Relaxed structures from a DFT study of these cases:
- HfCl4 adsorbed on a full inhibitor layer of 3-hexyne (bound by hexyne + H* → C6H11*; 2.7 per nm²) on amorphous TiO2 with 4.1 OH per nm²
- the reaction O-H* + HfCl4 → O-HfCl3* + HCl at a full inhibitor layer of 3-hexyne (bound by hexyne + H* → C6H11*; 2.7 per nm²) on amorphous TiO2 with 4.1 OH per nm²
- the reaction HfCl4 → HfCl4* (between the inhibitors) at a full inhibitor layer of 3-hexyne (bound by hexyne + H* → C6H11*; 2.7 per nm²) on amorphous TiO2 with 4.1 OH per nm²
- the reaction O-[C6H11]* + HfCl4 → O-HfCl3* + [C6H11]Cl at a full inhibitor layer of 3-hexyne (bound by hexyne + H* → C6H11*; 2.7 per nm²) on amorphous TiO2 with 4.1 OH per nm²
- HfCl4 adsorbed on a full inhibitor layer of 3-hexyne (bound by hexyne + H* → C6H11*; 2.7 per nm²), less one molecule per cell, on amorphous TiO2 with 4.1 OH per nm²
- the reaction O-H* + HfCl4 → O-HfCl3* + HCl at a full inhibitor layer of 3-hexyne (bound by hexyne + H* → C6H11*; 2.7 per nm²), less one molecule per cell, on amorphous TiO2 with 4.1 OH per nm²
- the reaction O-[C6H11]* + HfCl4 → O-HfCl3* + [C6H11]Cl at a full inhibitor layer of 3-hexyne (bound by hexyne + H* → C6H11*; 2.7 per nm²), less one molecule per cell, on amorphous TiO2 with 4.1 OH per nm²

They can include metastable forms and reference structures, such as a clean host or a free molecule. Learned potentials proposed many of the starting structures, and made any amorphous part.

A slab (C24Cl4H46HfO75Ti36), relaxed in r2SCAN+rVV10 with the first 47 atoms held:
186
Lattice="13 0 0 -6.5 11.2583 0 0 0 30" pbc="T T F"
O 7.145 3.862 6
O -3.152 5.491 6.403
O 4.19 3.112 6.476
O 3.922 0.177 6.751
Ti 8.773 4.061 6.781
O -2.293 8.465 6.923
O 9.6 2.466 7.042
Ti 5.65 3.967 7.07
Ti -2.344 6.75 7.475
Ti 3.905 1.723 7.724
O 5.365 5.664 7.66
Ti -2.189 10.043 7.885
O -0.652 6.258 7.987
Ti 9.406 1.253 8.396
O 8.118 4.448 8.43
O 4.618 8.38 8.356
O 4.009 11.092 8.418
O 5.609 2.754 8.466
O 7.615 0.843 8.588
O 2.293 1.978 8.579
O -0.467 9.516 8.633
O -3.709 9.711 8.83
Ti 5.281 6.845 9.042
O 4.681 0.531 9.054
O -3.212 6.684 9.059
O 7.301 7.459 9.077
O 1.489 4.777 9.332
O 6.505 10.214 9.357
Ti 4.756 9.804 9.48
Ti 6.247 1.338 9.596
Ti 8.244 5.801 9.605
Ti 0.101 5.889 9.558
Ti -5.105 9.102 9.731
O 9.809 2.031 9.945
O 3.756 6.204 9.909
Ti 1.299 1.832 10.098
Ti 0.307 9.35 10.187
O 2.165 9.78 10.227
O -0.526 1.768 10.281
O 6.402 5.481 10.282
O 0.693 7.411 10.531
Ti 2.87 4.807 10.566
O -1.097 5.112 10.661
O 4.293 3.589 10.766
O 5.373 8.192 10.752
O -0.17 11.157 10.923
O 1.778 0.325 10.963
O 6.783 2.566 11.084
Ti 10.989 1.44 11.206
O 8.908 5.047 11.158
O 1.802 3.097 11.318
O -1.387 8.981 11.265
O 4.378 10.742 11.261
Ti 5.804 4.255 11.443
O -4.382 8.798 11.444
Ti -2.449 4.96 11.847
Ti 2.675 10.164 11.948
O 1.966 5.519 12.106
O 8.764 0.738 12.174
O 10.677 3.058 12.168
O 4.68 5.618 12.34
Ti 1.537 7.305 12.256
O 3.128 8.166 12.343
Ti -2.829 8.571 12.349
Ti 5.081 7.543 12.383
O 0.926 9.342 12.412
O -2.447 6.763 12.547
Ti -0.727 10.403 12.613
Ti 2.169 0.048 12.721
Ti 7.456 1.874 12.722
O -2.663 10.59 12.782
O 6.794 6.997 12.983
O 11.931 1.203 13.122
Ti 1.853 3.397 13.189
O 6.27 3.866 13.31
O 6.282 0.714 13.48
O 2.207 1.64 13.507
O 5.471 9.005 13.503
O -5.552 10.358 13.69
O -2.195 4.77 13.8
O 0.456 6.853 13.785
Ti -1.496 3.005 13.906
O 0.244 3.655 13.927
O -1.162 9.018 13.931
H 0.383 5.909 14.006
O 3.521 10.569 14.037
Ti 5.48 10.856 14.02
O -3.779 8.173 14.076
Ti 7.3 8.342 14.054
O 8.342 2.641 14.174
O 3.19 4.032 14.238
Ti 4.692 5.006 14.159
Ti -2.929 6.44 14.462
O 4.22 6.733 14.606
O 8.523 5.64 14.924
H 7.133 0.475 14.981
Ti 7.407 4.224 15.009
Ti -0.207 8.184 15.194
O 1.334 9.125 15.188
H 1.121 1.546 15.373
O 10.69 2.493 15.414
O 7.852 0.451 15.643
O 5.818 4.85 15.606
Ti 2.74 10.159 15.621
H -1.375 11.018 15.555
O -1.651 6.76 15.703
O 6.666 7.962 15.685
O 5.818 11.235 15.72
Ti 8.985 1.982 15.961
H -3.054 11.205 15.977
Ti 4.923 7.516 16.122
O 3.891 8.983 16.383
C -2.071 10.963 16.394
C 0.983 1.57 16.451
O 7.927 3.317 16.525
H 1.563 3.649 16.503
H -0.181 3.403 16.657
H -5.115 9.77 16.685
C -0.115 0.606 16.792
Cl 1.052 6.65 16.782
O 9.84 0.365 16.9
H 1.918 1.183 16.877
C 0.796 3.003 16.935
O -0.946 8.83 16.887
C -2.132 9.549 16.877
H 4.666 1.757 17.039
C -3.242 8.947 17.3
C 4.813 0.751 17.441
H -3.242 7.878 17.512
O 4.775 6.617 17.648
C -4.556 9.574 17.605
H 5.861 0.658 17.723
H 1.153 9.865 17.705
H 4.925 4.147 17.824
H 10.167 2.662 17.904
Hf -1.198 6.782 17.91
C 12.493 0.292 18.032
H 0.877 3.083 18.014
Cl 9.832 5.457 17.984
H 7.539 7.663 18.072
H -4.407 10.545 18.084
H 5.239 10.781 18.134
C 9.486 0.686 18.175
H 4.206 0.651 18.343
C 9.57 1.987 18.527
C 7.625 8.659 18.509
C 4.286 4.556 18.603
C 4.139 5.887 18.607
H 6.62 9.051 18.654
C 1.277 10.12 18.761
H 3.409 10.066 18.944
H 3.139 2.83 19.029
H 2.711 7.385 18.981
H 0.433 10.751 19.037
C 2.603 10.802 19.058
H 1.096 1.112 19.193
C 0.019 0.926 19.283
Cl -0.125 5.185 19.325
H 1.19 9.192 19.325
H -0.434 1.918 19.406
H 8.377 3.445 19.447
H -4.9 8.553 19.487
C 3.711 3.588 19.58
C 3.371 6.738 19.568
H 5.532 2.413 19.725
C 8.977 2.584 19.76
Cl -1.464 8.151 19.821
H 4.931 8.228 19.837
H 2.632 11.136 20.096
H 8.28 1.877 20.217
H 2.725 6.112 20.182
H 10.714 3.756 20.327
H 3.001 4.075 20.251
C 4.805 2.885 20.389
C 4.282 7.597 20.446
C 12.736 0.102 20.534
H 6.753 10.401 20.511
H 5.166 11.159 20.631
C 10.025 3.039 20.775
H 4.385 2.112 21.037
H 5.344 3.602 21.011
H 10.607 2.191 21.143
H 4.922 6.974 21.074
H 3.692 8.244 21.097
H 0.055 0.636 21.43
H 9.546 3.52 21.629

A slab (C24Cl4H46HfO75Ti36), relaxed in r2SCAN+rVV10 with the first 47 atoms held:
186
Lattice="13 0 0 -6.5 11.2583 0 0 0 30" pbc="T T F"
O 7.145 3.862 6
O -3.152 5.491 6.403
O 4.19 3.112 6.476
O 3.922 0.177 6.751
Ti 8.773 4.061 6.781
O -2.293 8.465 6.923
O 9.6 2.466 7.042
Ti 5.65 3.967 7.07
Ti -2.344 6.75 7.475
Ti 3.905 1.723 7.724
O 5.365 5.664 7.66
Ti -2.189 10.043 7.885
O -0.652 6.258 7.987
Ti 9.406 1.253 8.396
O 8.118 4.448 8.43
O 4.618 8.38 8.356
O 4.009 11.092 8.418
O 5.609 2.754 8.466
O 7.615 0.843 8.588
O 2.293 1.978 8.579
O -0.467 9.516 8.633
O -3.709 9.711 8.83
Ti 5.281 6.845 9.042
O 4.681 0.531 9.054
O -3.212 6.684 9.059
O 7.301 7.459 9.077
O 1.489 4.777 9.332
O 6.505 10.214 9.357
Ti 4.756 9.804 9.48
Ti 6.247 1.338 9.596
Ti 8.244 5.801 9.605
Ti 0.101 5.889 9.558
Ti -5.105 9.102 9.731
O 9.809 2.031 9.945
O 3.756 6.204 9.909
Ti 1.299 1.832 10.098
Ti 0.307 9.35 10.187
O 2.165 9.78 10.227
O -0.526 1.768 10.281
O 6.402 5.481 10.282
O 0.693 7.411 10.531
Ti 2.87 4.807 10.566
O -1.097 5.112 10.661
O 4.293 3.589 10.766
O 5.373 8.192 10.752
O -0.17 11.157 10.923
O 1.778 0.325 10.963
O 6.783 2.559 11.088
Ti 10.988 1.438 11.207
O 8.904 5.037 11.154
O 1.799 3.086 11.338
O -1.383 8.982 11.258
O 4.385 10.74 11.265
Ti 5.809 4.247 11.44
O -4.379 8.801 11.432
Ti -2.452 4.957 11.839
Ti 2.673 10.161 11.949
O 1.951 5.526 12.103
O 8.767 0.742 12.167
O 10.676 3.066 12.166
O 4.679 5.591 12.336
Ti 1.52 7.301 12.278
O 3.116 8.149 12.338
Ti -2.825 8.585 12.328
Ti 5.071 7.516 12.372
O 0.929 9.353 12.418
O -2.474 6.769 12.518
Ti -0.718 10.417 12.612
Ti 2.162 0.048 12.719
Ti 7.462 1.874 12.732
O -2.662 10.602 12.771
O 6.793 6.99 12.971
O 11.918 1.212 13.101
Ti 1.833 3.365 13.213
O 6.277 3.852 13.318
O 6.294 0.709 13.492
O 5.453 8.981 13.489
O 2.15 1.613 13.565
O -5.574 10.335 13.632
O -2.2 4.783 13.802
Ti -1.497 3.011 13.905
O 0.47 6.883 13.851
O -1.146 9.041 13.926
O 0.237 3.642 13.987
O -3.8 8.193 14.046
Ti 7.285 8.344 14.038
O 3.505 10.539 13.996
Ti 5.471 10.837 13.96
H 0.411 5.946 14.1
O 8.336 2.62 14.197
O 3.192 3.995 14.222
Ti 4.705 4.96 14.155
Ti -3 6.449 14.409
O 4.237 6.684 14.578
O 8.485 5.634 14.931
H 7.15 0.44 15.013
Ti 7.409 4.19 15.05
Ti -0.255 8.233 15.246
H 4.086 1.676 15.271
O 1.317 9.091 15.257
H -2.12 10.56 15.32
O 10.695 2.453 15.4
O 5.814 4.828 15.628
Ti 2.77 10.106 15.592
O 5.851 11.193 15.645
O 7.89 0.413 15.651
O -1.81 6.934 15.663
O 6.687 7.978 15.687
H 1.255 1.53 15.767
Ti 9.021 1.941 15.979
Ti 4.973 7.449 16.095
C 4.509 1.267 16.19
H 5.587 1.443 16.185
O 3.92 8.904 16.296
C -2.301 11.029 16.286
H -3.37 10.867 16.478
O 7.99 3.305 16.554
C 0.02 0.157 16.81
C 0.947 1.341 16.797
O 9.924 0.276 16.862
H -0.544 2.927 16.901
O -1.018 9.037 16.887
H 4.101 1.842 17.021
Cl 0.687 6.615 16.994
H 1.853 1.068 17.341
C -1.524 10.266 17.318
C 0.357 2.606 17.42
H 1.077 3.427 17.376
O 4.811 6.631 17.664
H 5.574 9.813 17.735
Hf -1.718 7.159 17.798
Cl -2.368 4.896 17.941
C 6.3 10.61 17.858
H 10.286 2.371 17.998
Cl -3.887 8.071 17.958
C 9.352 0.527 18.074
H 1.247 10.398 18.052
C 9.503 1.8 18.508
H 0.092 2.44 18.467
H 7.182 5.54 18.525
H 2.717 5.587 18.518
H 2.824 9.76 18.474
C -1.337 10.593 18.599
C 2.144 10.602 18.655
H 3.674 0.862 18.78
C 4.602 6.308 18.963
H 1.114 0.333 19.238
H 8.468 3.462 19.196
H -0.749 9.91 19.203
C -6.082 10.75 19.207
C 4.527 0.469 19.338
C 3.439 5.744 19.314
H 5.228 1.308 19.448
H -5.492 9.851 19.42
C 8.823 2.518 19.62
C 6.91 5.578 19.581
H 6.159 7.6 19.581
C 5.794 6.595 19.822
H 6.578 4.581 19.881
H 7.937 1.977 19.951
H 2.184 3.398 19.954
Cl -0.876 7.378 20.007
H 11.774 0.568 20.135
H 7.808 5.833 20.147
C 1.781 10.628 20.133
H 7.436 0.023 20.342
H 5.162 10.071 20.292
C 5.856 10.916 20.297
H 1.503 9.622 20.45
H 3.86 3.258 20.483
H 10.636 3.356 20.471
H -3.151 10.442 20.624
C 4.06 0.007 20.718
C 2.904 3.736 20.703
C 3.045 5.262 20.668
H 2.628 10.954 20.74
C 9.743 2.823 20.803
H 2.082 5.71 20.939
H 5.503 6.599 20.874
H 3.579 0.82 21.263
H 10.059 1.907 21.307
H -1.599 10.903 21.314
H 6.313 10.97 21.286
H 3.765 5.579 21.426
H 9.23 3.453 21.531
H 2.561 3.393 21.681

A slab (C24H46O75Ti36), relaxed in r2SCAN+rVV10 with the first 47 atoms held:
181
Lattice="13 0 0 -6.5 11.2583 0 0 0 30" pbc="T T F"
O 7.145 3.862 6
O -3.152 5.491 6.403
O 4.19 3.112 6.476
O 3.922 0.177 6.751
Ti 8.773 4.061 6.781
O -2.293 8.465 6.923
O 9.6 2.466 7.042
Ti 5.65 3.967 7.07
Ti -2.344 6.75 7.475
Ti 3.905 1.723 7.724
O 5.365 5.664 7.66
Ti -2.189 10.043 7.885
O -0.652 6.258 7.987
Ti 9.406 1.253 8.396
O 8.118 4.448 8.43
O 4.618 8.38 8.356
O 4.009 11.092 8.418
O 5.609 2.754 8.466
O 7.615 0.843 8.588
O 2.293 1.978 8.579
O -0.467 9.516 8.633
O -3.709 9.711 8.83
Ti 5.281 6.845 9.042
O 4.681 0.531 9.054
O -3.212 6.684 9.059
O 7.301 7.459 9.077
O 1.489 4.777 9.332
O 6.505 10.214 9.357
Ti 4.756 9.804 9.48
Ti 6.247 1.338 9.596
Ti 8.244 5.801 9.605
Ti 0.101 5.889 9.558
Ti -5.105 9.102 9.731
O 9.809 2.031 9.945
O 3.756 6.204 9.909
Ti 1.299 1.832 10.098
Ti 0.307 9.35 10.187
O 2.165 9.78 10.227
O -0.526 1.768 10.281
O 6.402 5.481 10.282
O 0.693 7.411 10.531
Ti 2.87 4.807 10.566
O -1.097 5.112 10.661
O 4.293 3.589 10.766
O 5.373 8.192 10.752
O -0.17 11.157 10.923
O 1.778 0.325 10.963
O 6.789 2.572 11.074
Ti 10.987 1.425 11.198
O 8.901 5.048 11.16
O 1.804 3.084 11.338
O -1.376 8.984 11.291
O 4.393 10.727 11.27
Ti 5.809 4.251 11.441
O -4.389 8.76 11.431
Ti -2.451 4.96 11.838
Ti 2.668 10.147 11.959
O 10.681 3.06 12.15
O 1.954 5.512 12.108
O 8.78 0.737 12.16
O 4.682 5.593 12.35
Ti 1.518 7.301 12.292
O 3.127 8.135 12.341
Ti -2.843 8.581 12.331
Ti 5.079 7.511 12.37
O 0.937 9.361 12.436
O -2.437 6.773 12.528
Ti -0.741 10.428 12.62
Ti 2.149 0.076 12.728
Ti 7.475 1.874 12.701
O -2.693 10.604 12.746
O 6.809 6.974 12.987
O 11.912 1.197 13.085
Ti 1.855 3.402 13.208
O 6.3 3.873 13.319
O 6.281 0.746 13.461
O 5.473 8.958 13.499
O 2.163 1.645 13.568
O -5.576 10.338 13.633
O -2.175 4.765 13.783
O 0.477 6.908 13.843
Ti -1.486 2.993 13.878
H 0.195 5.984 13.938
Ti 5.434 10.815 13.935
O 0.247 3.633 13.974
Ti 7.315 8.337 14.032
O -1.138 9.186 14.006
O 3.488 10.478 13.98
O -3.766 8.187 14.066
O 8.359 2.614 14.167
O 3.221 4.01 14.244
Ti 4.741 4.962 14.168
Ti -2.903 6.447 14.437
O 4.27 6.695 14.609
H 7.167 0.379 14.908
Ti 7.459 4.196 15.046
O 8.582 5.595 15.019
Ti -0.348 8.274 15.312
O 10.702 2.442 15.382
O 1.463 8.803 15.37
O 7.892 0.322 15.562
H 1.02 1.708 15.635
O 5.866 4.848 15.636
O -1.61 6.862 15.563
Ti 2.743 9.992 15.587
O 5.799 11.222 15.612
H 3.697 1.273 15.745
O 6.755 7.968 15.699
H 5.322 0.609 15.845
Ti 9.02 1.881 15.903
H -2.969 10.065 15.988
Ti 5.028 7.458 16.097
O 4.037 8.937 16.329
C 4.395 0.748 16.401
O 8.003 3.234 16.53
C 0.837 1.482 16.685
C -0.032 0.255 16.756
O -0.799 9.161 16.826
O 9.858 0.247 16.859
C -2.661 10.654 16.858
H -0.662 3.034 16.965
H 1.814 1.24 17.109
H 4.618 1.391 17.256
H 0.991 3.542 17.312
C 0.284 2.714 17.4
H -3.547 10.793 17.48
C -1.64 9.856 17.613
H 2.685 5.31 17.707
O 4.838 6.633 17.682
H 5.624 9.886 17.729
H 10.506 2.35 17.82
C 6.313 10.719 17.822
C 9.381 0.639 18.066
H 1.143 10.681 18.145
C 9.708 1.907 18.418
H 0.126 2.515 18.463
H 2.645 9.933 18.637
H 2.868 2.517 18.668
C 3.22 5.254 18.652
H 7.133 5.784 18.681
C 4.385 5.916 18.724
C 2.049 10.851 18.742
C -1.469 9.829 18.945
H 8.767 3.671 18.983
H 1.18 0.482 19.117
C -6.008 10.891 19.136
H 6.502 4.234 19.221
H -0.673 9.194 19.326
H -5.401 9.999 19.333
C 9.174 2.79 19.491
C 6.661 5.272 19.52
H -3.024 11.201 19.452
C 3.092 2.938 19.65
H 1.543 4.434 19.659
C 2.634 4.398 19.732
H 4.172 2.865 19.794
C 5.332 5.934 19.884
C -2.276 10.58 19.949
H 8.338 2.331 20.013
H -1.901 3.68 19.964
H 11.899 0.712 20.134
H 5.51 6.977 20.17
C 1.685 11.048 20.206
H 7.382 0.514 20.333
H 5.302 10.222 20.325
C 5.993 11.067 20.282
H 2.602 2.321 20.408
H 7.349 5.29 20.367
H 4.875 0.021 20.49
C 10.245 3.239 20.485
H -3.614 8.952 20.473
H 1.337 10.102 20.623
H 2.883 4.796 20.72
H 4.881 5.432 20.74
H 9.047 0.118 20.79
C -2.951 9.663 20.97
H 10.613 2.4 21.079
H 9.847 3.989 21.17
H 6.502 11.139 21.245
H -2.207 9.086 21.523
H -3.538 10.235 21.692

A slab (C24H46O75Ti36), relaxed in r2SCAN+rVV10 with the first 47 atoms held:
181
Lattice="13 0 0 -6.5 11.2583 0 0 0 30" pbc="T T F"
O 7.145 3.862 6
O -3.152 5.491 6.403
O 4.19 3.112 6.476
O 3.922 0.177 6.751
Ti 8.773 4.061 6.781
O -2.293 8.465 6.923
O 9.6 2.466 7.042
Ti 5.65 3.967 7.07
Ti -2.344 6.75 7.475
Ti 3.905 1.723 7.724
O 5.365 5.664 7.66
Ti -2.189 10.043 7.885
O -0.652 6.258 7.987
Ti 9.406 1.253 8.396
O 8.118 4.448 8.43
O 4.618 8.38 8.356
O 4.009 11.092 8.418
O 5.609 2.754 8.466
O 7.615 0.843 8.588
O 2.293 1.978 8.579
O -0.467 9.516 8.633
O -3.709 9.711 8.83
Ti 5.281 6.845 9.042
O 4.681 0.531 9.054
O -3.212 6.684 9.059
O 7.301 7.459 9.077
O 1.489 4.777 9.332
O 6.505 10.214 9.357
Ti 4.756 9.804 9.48
Ti 6.247 1.338 9.596
Ti 8.244 5.801 9.605
Ti 0.101 5.889 9.558
Ti -5.105 9.102 9.731
O 9.809 2.031 9.945
O 3.756 6.204 9.909
Ti 1.299 1.832 10.098
Ti 0.307 9.35 10.187
O 2.165 9.78 10.227
O -0.526 1.768 10.281
O 6.402 5.481 10.282
O 0.693 7.411 10.531
Ti 2.87 4.807 10.566
O -1.097 5.112 10.661
O 4.293 3.589 10.766
O 5.373 8.192 10.752
O -0.17 11.157 10.923
O 1.778 0.325 10.963
O 6.788 2.574 11.067
Ti 10.988 1.422 11.2
O 8.897 5.039 11.157
O 1.804 3.081 11.342
O -1.383 8.989 11.268
O 4.388 10.723 11.278
Ti 5.808 4.256 11.442
O -4.381 8.761 11.426
Ti -2.457 4.95 11.834
Ti 2.66 10.151 11.964
O 10.691 3.053 12.142
O 1.96 5.514 12.103
O 8.766 0.74 12.166
Ti 1.523 7.299 12.288
Ti -2.831 8.574 12.329
O 4.69 5.595 12.367
Ti 5.078 7.513 12.37
O 3.128 8.134 12.352
O 0.936 9.364 12.442
O -2.44 6.764 12.524
Ti -0.755 10.434 12.608
Ti 2.135 0.069 12.726
Ti 7.46 1.883 12.696
O -2.7 10.615 12.736
O 6.807 6.988 12.987
O 11.89 1.187 13.108
Ti 1.843 3.388 13.212
O 6.327 3.868 13.307
O 6.251 0.764 13.446
O 5.443 8.944 13.536
O 2.128 1.633 13.581
O -5.597 10.328 13.617
O -2.242 4.742 13.781
Ti -1.495 2.991 13.886
O 0.518 6.909 13.859
O -1.172 9.137 13.929
O 0.229 3.664 13.955
H 0.266 5.978 13.974
Ti 7.31 8.347 14.039
O 3.459 10.471 14.011
Ti 5.409 10.805 13.964
O -3.779 8.177 14.057
O 8.377 2.617 14.164
O 3.224 3.992 14.233
Ti 4.738 4.95 14.186
Ti -2.936 6.434 14.427
O 4.282 6.667 14.669
H 7.145 0.418 14.842
Ti 7.463 4.175 15.047
O 8.534 5.607 15.029
Ti -0.392 8.267 15.283
O 10.725 2.443 15.406
H -3.182 10.199 15.442
O 7.859 0.355 15.508
O -1.613 6.824 15.517
O 1.372 8.852 15.507
O 5.854 4.737 15.645
Ti 2.688 10.031 15.629
O 5.795 11.159 15.648
O 6.756 8.004 15.719
H 1.383 1.348 15.806
Ti 9.02 1.888 15.88
H 3.737 1.317 16.039
H 5.236 0.391 16.125
Ti 5.023 7.525 16.111
H 0.004 2.317 16.238
O 3.974 8.961 16.367
C -3.047 10.468 16.496
C 4.249 0.514 16.574
C 0.684 1.55 16.624
O 8.049 3.214 16.552
O -1.082 9.129 16.727
C -0.128 0.305 16.817
O 9.737 0.281 16.898
H -4.042 10.594 16.926
H 0.545 4.92 17.016
C -2.353 9.322 17.172
H 2.376 7.023 17.41
H 2.047 2.961 17.484
H 4.397 0.827 17.61
H -0.121 6.457 17.574
H 8.207 6.612 17.621
O 4.873 6.636 17.681
C 1.439 2.116 17.817
H 5.486 9.973 17.752
H 0.472 10.939 17.769
H 10.821 2.271 17.943
C 0.255 5.486 17.905
C 6.13 10.831 17.913
H -4.898 9.096 18.046
H 4.696 3.353 18.114
C -2.847 8.492 18.101
C 9.595 0.609 18.218
H 6.136 4.353 18.235
C 2.606 6.281 18.174
H 2.111 1.385 18.265
H -0.584 4.969 18.378
C 3.902 6.015 18.401
H -2.172 7.717 18.458
C 10.172 1.747 18.645
H 0.762 2.482 18.59
C 8.206 7.027 18.632
C -4.241 8.452 18.634
H 2.56 9.902 18.741
C 5.297 3.951 18.803
C 0.757 11.108 18.807
C 1.429 5.663 18.864
H 7.179 6.996 19
C 2.261 10.92 19.022
H 6.958 0.866 19.077
H 10.13 4.414 19.269
H 1.703 4.701 19.302
H 8.815 6.378 19.265
C 6.55 11.065 19.335
H 8.488 3.804 19.379
C 4.463 5.074 19.421
H 0.189 10.404 19.419
H -5.362 11 19.439
H 5.687 3.292 19.581
H -0.222 0.816 19.656
H 1.101 6.297 19.7
H -4.262 8.833 19.665
C 9.461 3.797 19.872
C 10.001 2.371 19.989
H 3.651 4.665 20.023
H 6.159 9.029 19.966
H 5.095 5.66 20.1
H 2.506 11.033 20.079
H 4.81 10.13 20.229
C 5.899 10.047 20.265
H 10.97 2.398 20.505
H 9.333 1.772 20.611
H 9.361 4.263 20.854
H 6.217 10.19 21.298

A slab (C24H46O75Ti36), relaxed in r2SCAN+rVV10 with the first 47 atoms held:
181
Lattice="13 0 0 -6.5 11.2583 0 0 0 30" pbc="T T F"
O 7.145 3.862 6
O -3.152 5.491 6.403
O 4.19 3.112 6.476
O 3.922 0.177 6.751
Ti 8.773 4.061 6.781
O -2.293 8.465 6.923
O 9.6 2.466 7.042
Ti 5.65 3.967 7.07
Ti -2.344 6.75 7.475
Ti 3.905 1.723 7.724
O 5.365 5.664 7.66
Ti -2.189 10.043 7.885
O -0.652 6.258 7.987
Ti 9.406 1.253 8.396
O 8.118 4.448 8.43
O 4.618 8.38 8.356
O 4.009 11.092 8.418
O 5.609 2.754 8.466
O 7.615 0.843 8.588
O 2.293 1.978 8.579
O -0.467 9.516 8.633
O -3.709 9.711 8.83
Ti 5.281 6.845 9.042
O 4.681 0.531 9.054
O -3.212 6.684 9.059
O 7.301 7.459 9.077
O 1.489 4.777 9.332
O 6.505 10.214 9.357
Ti 4.756 9.804 9.48
Ti 6.247 1.338 9.596
Ti 8.244 5.801 9.605
Ti 0.101 5.889 9.558
Ti -5.105 9.102 9.731
O 9.809 2.031 9.945
O 3.756 6.204 9.909
Ti 1.299 1.832 10.098
Ti 0.307 9.35 10.187
O 2.165 9.78 10.227
O -0.526 1.768 10.281
O 6.402 5.481 10.282
O 0.693 7.411 10.531
Ti 2.87 4.807 10.566
O -1.097 5.112 10.661
O 4.293 3.589 10.766
O 5.373 8.192 10.752
O -0.17 11.157 10.923
O 1.778 0.325 10.963
O 6.785 2.57 11.08
Ti 10.988 1.417 11.194
O 8.894 5.04 11.158
O 1.802 3.083 11.341
O -1.381 8.986 11.268
O 4.383 10.724 11.265
Ti 5.806 4.255 11.442
O -4.386 8.77 11.434
Ti -2.457 4.95 11.83
Ti 2.666 10.147 11.959
O 10.687 3.048 12.139
O 1.959 5.515 12.101
O 8.774 0.732 12.175
O 4.683 5.615 12.348
Ti 1.532 7.303 12.282
O 3.134 8.148 12.347
Ti -2.831 8.576 12.33
Ti 5.086 7.532 12.379
O 0.937 9.358 12.44
O -2.438 6.764 12.517
Ti -0.746 10.428 12.613
Ti 2.148 0.075 12.73
Ti 7.462 1.866 12.706
O -2.691 10.613 12.739
O 6.805 6.99 13.005
O 11.906 1.18 13.093
Ti 1.851 3.394 13.211
O 6.283 3.88 13.316
O 6.266 0.738 13.473
O 5.474 8.985 13.51
O 2.173 1.643 13.576
O -5.568 10.349 13.664
O -2.209 4.746 13.768
Ti -1.497 2.985 13.871
O 0.539 6.899 13.857
O -1.17 9.123 13.932
O 0.238 3.631 13.963
H 0.269 5.972 13.961
Ti 7.319 8.354 14.05
O 3.487 10.487 14.038
Ti 5.439 10.831 13.993
O -3.768 8.174 14.063
O 8.342 2.626 14.162
O 3.211 4.031 14.241
Ti 4.724 4.992 14.163
Ti -2.907 6.436 14.425
O 4.265 6.728 14.625
H 7.137 0.41 14.926
Ti 7.441 4.211 15.026
O 8.574 5.599 15.022
Ti -0.359 8.248 15.264
O 10.676 2.438 15.363
O -1.564 6.794 15.508
O 1.4 8.866 15.469
H -3.059 10.166 15.459
O 7.868 0.361 15.577
O 5.859 4.871 15.617
Ti 2.726 10.03 15.644
O 12.328 0.021 15.662
H 1.253 1.61 15.733
O 6.745 8.006 15.719
Ti 8.986 1.908 15.914
Ti 5.017 7.489 16.117
H 3.811 1.241 16.172
H 5.295 0.321 16.437
O 4.009 8.964 16.383
O 7.947 3.244 16.526
C -3.005 10.373 16.534
C 4.255 0.426 16.748
H -0.499 3.197 16.678
O -1.038 9.056 16.75
C -0.063 0.356 16.825
C 0.894 1.515 16.759
O 9.825 0.291 16.897
H -4.032 10.446 16.897
H 1.139 3.619 17.177
C -2.318 9.212 17.185
C 0.357 2.86 17.259
H 1.764 1.254 17.367
H 8.221 6.46 17.585
H 10.499 2.55 17.669
O 4.856 6.608 17.678
H 0.91 10.154 17.745
H 4.256 0.708 17.805
H 5.453 4.194 17.947
H 5.479 10.089 17.868
C 6.184 10.911 17.938
H -4.875 8.922 18.039
C 9.542 0.753 18.137
C -2.812 8.348 18.082
H 0.051 2.801 18.305
C 9.832 2.055 18.377
C 4.159 5.726 18.442
H 2.359 6.827 18.352
H -2.128 7.571 18.419
C 4.577 4.458 18.533
C 8.259 6.848 18.604
C -4.205 8.281 18.618
H 6.815 0.228 18.717
H 3.413 2.683 18.675
C 0.985 10.625 18.725
H 7.25 6.793 19.018
H 8.664 3.624 19.142
C 2.983 6.359 19.123
H 3.06 10.154 19.07
C 2.412 11.039 19.079
H 8.905 6.19 19.192
H -5.105 11.056 19.215
C 3.964 3.361 19.34
C -6.193 11.199 19.271
H 5.781 2.185 19.373
H 0.165 0.993 19.542
C 9.376 2.884 19.528
H -1.94 4.254 19.514
H 0.607 9.905 19.452
H 2.372 5.595 19.604
H 4.053 8.163 19.655
H -4.227 8.656 19.652
H 8.951 0.186 20.09
C 5.032 2.553 20.079
H 3.234 3.75 20.054
C 3.413 7.421 20.134
H 6.366 9.256 20.122
H 8.821 2.275 20.246
C 10.533 3.606 20.219
C 6.235 10.312 20.37
H 5.165 10.492 20.497
H 4.6 1.693 20.594
H 11.256 2.893 20.62
H 2.548 7.936 20.558
H 5.55 3.174 20.812
H 10.173 4.226 21.04
H 3.979 6.972 20.952
H 6.723 10.497 21.328
